Relaxed point defects in YRh3B (Pm-3m)

Each is one defect in a periodic cell, named by the atoms that it adds and removes. Nearby atoms may have rearranged, and its site needn't be the most stable one. Unless it was free, the lattice is the bulk crystal's, which may come from another functional.

One B vacancy (B9Rh30Y10, net moment 3.4 μB), relaxed in r2SCAN:
49
Lattice="8.3505 0 -4.1753 4.1753 0 8.3505 0 -8.3505 4.1753" pbc="T T T"
Rh 8.351 -2.092 -2.089
Rh 6.262 -0.007 -2.088
Y 8.362 -4.193 0.005
Rh 2.088 -2.086 -0.001
Rh 6.264 -2.088 0
Rh 4.225 -6.258 2.086
B 6.399 -6.272 2.055
Rh 8.446 -6.266 2.082
Rh 6.264 -4.182 2.084
Rh 2.09 -4.117 2.086
B 10.439 -2.244 2.087
Rh 4.174 -2.085 2.09
B 6.263 -2.088 2.088
Rh 8.351 -2.09 2.085
B 2.087 -1.931 2.088
Rh 10.435 -0.058 2.09
B 2.121 -6.203 2.212
Rh 10.433 -6.27 4.09
Y 0.01 -8.335 4.181
Y 4.167 -8.331 4.186
Y 8.36 -8.338 4.166
Rh 6.263 -6.263 4.175
Y 4.165 -4.188 4.184
Y 8.359 -4.195 4.165
Rh 2.088 -2.088 4.175
Rh 6.262 -2.088 4.175
Rh 10.438 -2.09 4.176
Rh 2.093 -6.256 4.26
B 10.404 -6.323 6.139
Rh 6.262 -8.343 6.267
Rh 2.088 -8.24 6.262
Rh 4.08 -6.26 6.268
B 6.127 -6.254 6.296
Rh 8.301 -6.268 6.265
Rh 2.088 -4.286 6.264
Rh 6.263 -4.168 6.263
Rh 10.433 -4.206 6.261
Rh 4.175 -2.083 6.264
B 6.261 -2.063 6.264
Rh 8.351 -2.088 6.263
B 10.44 -2.112 6.262
Y 4.164 -8.333 8.346
Rh 10.435 -6.272 8.303
Y 4.165 -4.191 8.344
Y 8.351 -8.344 8.351
Rh 6.266 -6.254 8.398
Y 8.35 -4.181 8.35
Rh 6.268 -8.319 10.44
Rh 4.175 -6.263 10.438
